Relaxed structures: I4/mmm Ca2ZnN2(001) on F-43m InP(110)

6 cells of Ca2ZnN2(001) on 3 of InP(110), with [010] along [1-1-2]; the film is strained by +1.2% and −4.6% in the plane and +0.7% along its normal. The learned potential PET-MAD placed the film on the substrate, for up to three pairs of terminations. DFT then relaxed up to 6 Å on each side of the interface, with the rest of the substrate held and the rest of the film rigid, and the same atoms of each slab alone.

The interface (48 Ca, 33 In, 48 N, 33 P and 24 Zn atoms), relaxed in r2SCAN+rVV10:
186
Lattice="4.162 5.886 0 -8.3241 5.886 0 0 0 60.48" pbc="T T F"
P -2.083 4.235 6.939
P 2.079 4.235 6.939
P -2.083 10.121 6.939
In -4.165 5.468 7.6
In -0.003 5.468 7.6
In -4.165 11.354 7.6
In -2.078 2.93 9.16
In -6.24 8.816 9.16
In -2.078 8.816 9.16
P 0.002 1.466 9.26
P -4.16 7.352 9.26
P 0.002 7.352 9.26
P -2.08 4.383 11.294
P 2.082 4.383 11.294
P -2.08 10.269 11.294
In -4.16 5.865 11.354
In 0.002 5.865 11.354
In -4.16 11.752 11.354
P 0 1.472 13.4
In -2.081 2.943 13.4
In 2.081 2.943 13.4
P -4.162 7.357 13.4
P 0 7.357 13.4
In -2.081 8.829 13.4
In 0 0 15.481
P -6.243 4.414 15.481
P -2.081 4.415 15.481
P 2.081 4.415 15.481
In -4.162 5.886 15.481
In 0 5.886 15.481
P 0 1.472 17.562
In -2.081 2.943 17.562
In 2.081 2.943 17.562
P -4.162 7.357 17.562
P 0 7.357 17.562
In -2.081 8.829 17.562
In 0 0 19.643
P -6.243 4.414 19.643
P -2.081 4.415 19.643
P 2.081 4.415 19.643
In -4.162 5.886 19.643
In 0 5.886 19.643
P 0 1.472 21.724
In -2.081 2.943 21.724
In 2.081 2.943 21.724
P -4.162 7.357 21.724
P 0 7.357 21.724
In -2.081 8.829 21.724
P -2.084 4.409 23.783
P 2.07 4.378 23.807
P -6.239 4.473 23.752
In -0.002 5.864 23.754
In -4.136 5.923 23.857
In 4.133 5.896 23.851
P -0.058 7.444 25.779
In -6.274 8.704 25.832
In -2.08 2.925 25.851
In -2.113 9.01 25.888
P -0.049 1.379 26.024
P -4.102 7.384 25.978
In 0.012 5.522 27.347
P 2.011 4.177 27.944
P -2.038 4.261 27.987
In -4.021 5.933 28.112
P -1.989 10.22 28.072
In -4.243 11.514 28.111
Ca -0.667 2.423 30.323
N -3.809 6.601 30.259
Ca -4.138 9.064 30.266
N 3.866 5.753 30.379
Ca -1.309 7.142 30.404
Ca -3.459 4.018 30.55
Ca -6.23 6.114 30.506
Ca 1.407 5.14 30.584
N 1.103 7.577 30.801
N 1.822 2.655 30.928
N -1.04 4.758 30.929
N -1.789 9.496 31
Zn -3.786 6.624 32.214
Zn 3.862 5.761 32.292
Zn 1.074 7.573 32.621
Zn 1.763 2.67 32.715
Zn -1.027 4.714 32.718
Zn -1.746 9.537 32.773
N -3.808 6.629 34.042
N 3.836 5.649 34.115
N 1.048 7.611 34.444
N 1.753 2.703 34.535
N -1.033 4.667 34.53
Ca -0.678 2.231 34.639
Ca -3.462 4.167 34.641
Ca -6.228 6.137 34.599
Ca -1.37 7.125 34.641
Ca -4.155 9.087 34.578
N -1.733 9.581 34.58
Ca 1.396 5.149 34.65
Ca 1.745 2.706 36.843
Ca -1.029 4.668 36.843
Ca 3.826 5.649 36.843
Ca -3.804 6.63 36.843
Ca 1.052 7.611 36.843
Ca -1.723 9.573 36.843
N -0.682 2.216 37.067
N -3.456 4.178 37.067
N 1.399 5.159 37.067
N -6.231 6.139 37.067
N -1.375 7.12 37.067
N -4.15 9.083 37.067
Zn -0.683 2.214 38.896
Zn -3.457 4.176 38.896
Zn 1.398 5.157 38.896
Zn -6.232 6.138 38.896
Zn -1.376 7.119 38.896
Zn -4.151 9.081 38.896
N -0.682 2.216 40.724
N -3.457 4.178 40.724
N 1.399 5.159 40.724
N -6.232 6.14 40.724
N -1.376 7.121 40.724
N -4.151 9.083 40.724
Ca 1.745 2.706 40.947
Ca -1.029 4.668 40.947
Ca 3.826 5.649 40.947
Ca -3.804 6.63 40.947
Ca 1.052 7.611 40.947
Ca -1.723 9.573 40.947
Ca -0.682 2.216 43.152
Ca -3.457 4.178 43.152
Ca 1.399 5.159 43.152
Ca -6.232 6.14 43.152
Ca -1.376 7.121 43.152
Ca -4.151 9.083 43.152
N 1.746 2.706 43.377
N -1.029 4.668 43.377
N 3.827 5.649 43.377
N -3.803 6.63 43.377
N 1.052 7.611 43.377
N -1.722 9.573 43.377
Zn 1.745 2.705 45.205
Zn -1.03 4.667 45.205
Zn 3.826 5.648 45.205
Zn -3.804 6.629 45.205
Zn 1.051 7.61 45.205
Zn -1.723 9.572 45.205
N 1.746 2.706 47.033
N -1.029 4.668 47.033
N 3.827 5.649 47.033
N -3.804 6.63 47.033
N 1.052 7.611 47.033
N -1.723 9.573 47.033
Ca -0.682 2.216 47.257
Ca -3.457 4.178 47.257
Ca 1.398 5.159 47.257
Ca -6.232 6.14 47.257
Ca -1.376 7.121 47.257
Ca -4.151 9.083 47.257
Ca 1.745 2.707 49.439
Ca -1.029 4.668 49.439
Ca 3.826 5.649 49.439
Ca -3.804 6.63 49.439
Ca 1.052 7.612 49.439
Ca -1.723 9.573 49.439
N -0.681 2.214 49.652
N -3.456 4.176 49.652
N 1.4 5.157 49.652
N -6.23 6.138 49.652
N -1.375 7.119 49.652
N -4.149 9.081 49.652
Zn -0.681 2.219 51.472
Zn -3.456 4.181 51.472
Zn 1.399 5.162 51.472
Zn -6.231 6.143 51.472
Zn -1.375 7.124 51.472
Zn -4.15 9.086 51.472
N -0.682 2.223 53.299
N -3.456 4.185 53.299
N 1.399 5.166 53.299
N -6.231 6.147 53.299
N -1.375 7.128 53.299
N -4.15 9.09 53.299
Ca 1.747 2.713 53.561
Ca -1.028 4.675 53.561
Ca 3.828 5.656 53.561
Ca -3.802 6.637 53.561
Ca 1.053 7.618 53.561
Ca -1.721 9.58 53.561

The strained slab of I4/mmm Ca2ZnN2(001) alone (48 Ca, 48 N and 24 Zn atoms), relaxed in r2SCAN+rVV10:
120
Lattice="4.162 5.886 0 -8.3241 5.886 0 0 0 38.4" pbc="T T F"
Ca -0.687 2.213 7.705
Ca -3.462 4.175 7.705
Ca 1.394 5.156 7.705
Ca -6.236 6.137 7.705
Ca -1.38 7.118 7.705
Ca -4.155 9.08 7.705
N 1.74 2.704 7.936
N -1.034 4.666 7.936
N 3.822 5.647 7.936
N -3.809 6.628 7.936
N 1.047 7.609 7.936
N -1.728 9.571 7.936
Zn 1.741 2.701 9.762
Zn -1.033 4.663 9.762
Zn 3.822 5.644 9.762
Zn -3.808 6.625 9.762
Zn 1.047 7.606 9.762
Zn -1.727 9.568 9.762
N 1.742 2.699 11.584
N -1.033 4.661 11.584
N 3.823 5.642 11.584
N -3.808 6.623 11.584
N 1.048 7.604 11.584
N -1.727 9.566 11.584
Ca -0.686 2.209 11.81
Ca -3.461 4.171 11.81
Ca 1.395 5.152 11.81
Ca -6.236 6.133 11.81
Ca -1.38 7.114 11.81
Ca -4.155 9.076 11.81
Ca 1.741 2.699 13.993
Ca -1.033 4.661 13.993
Ca 3.822 5.642 13.993
Ca -3.808 6.623 13.993
Ca 1.048 7.604 13.993
Ca -1.727 9.566 13.993
N -0.686 2.208 14.218
N -3.46 4.17 14.218
N 1.395 5.151 14.218
N -6.235 6.132 14.218
N -1.379 7.113 14.218
N -4.154 9.075 14.218
Zn -0.687 2.207 16.046
Zn -3.462 4.169 16.046
Zn 1.394 5.15 16.046
Zn -6.236 6.131 16.046
Zn -1.381 7.112 16.046
Zn -4.155 9.074 16.046
N -0.686 2.209 17.875
N -3.461 4.171 17.875
N 1.395 5.152 17.875
N -6.236 6.133 17.875
N -1.38 7.114 17.875
N -4.155 9.076 17.875
Ca 1.741 2.699 18.098
Ca -1.033 4.661 18.098
Ca 3.822 5.642 18.098
Ca -3.808 6.623 18.098
Ca 1.048 7.604 18.098
Ca -1.727 9.566 18.098
Ca -0.686 2.209 20.303
Ca -3.461 4.171 20.303
Ca 1.394 5.152 20.303
Ca -6.236 6.133 20.303
Ca -1.38 7.114 20.303
Ca -4.155 9.076 20.303
N 1.742 2.699 20.527
N -1.033 4.661 20.527
N 3.823 5.642 20.527
N -3.807 6.623 20.527
N 1.048 7.604 20.527
N -1.726 9.566 20.527
Zn 1.741 2.698 22.356
Zn -1.034 4.66 22.356
Zn 3.822 5.641 22.356
Zn -3.808 6.622 22.356
Zn 1.047 7.603 22.356
Zn -1.727 9.565 22.356
N 1.742 2.699 24.184
N -1.033 4.661 24.184
N 3.823 5.642 24.184
N -3.808 6.623 24.184
N 1.048 7.604 24.184
N -1.727 9.566 24.184
Ca -0.687 2.208 24.407
Ca -3.461 4.17 24.407
Ca 1.394 5.152 24.407
Ca -6.236 6.133 24.407
Ca -1.38 7.114 24.407
Ca -4.155 9.075 24.407
Ca 1.741 2.699 26.589
Ca -1.033 4.661 26.589
Ca 3.822 5.642 26.589
Ca -3.808 6.623 26.589
Ca 1.048 7.604 26.589
Ca -1.727 9.566 26.589
N -0.685 2.207 26.802
N -3.46 4.169 26.802
N 1.396 5.15 26.802
N -6.234 6.131 26.802
N -1.379 7.112 26.802
N -4.153 9.074 26.802
Zn -0.686 2.212 28.622
Zn -3.46 4.174 28.622
Zn 1.395 5.155 28.622
Zn -6.235 6.136 28.622
Zn -1.379 7.117 28.622
Zn -4.154 9.079 28.622
N -0.686 2.216 30.45
N -3.461 4.178 30.45
N 1.395 5.159 30.45
N -6.235 6.14 30.45
N -1.38 7.121 30.45
N -4.154 9.083 30.45
Ca 1.743 2.706 30.711
Ca -1.032 4.668 30.711
Ca 3.824 5.649 30.711
Ca -3.807 6.63 30.711
Ca 1.049 7.611 30.711
Ca -1.726 9.573 30.711
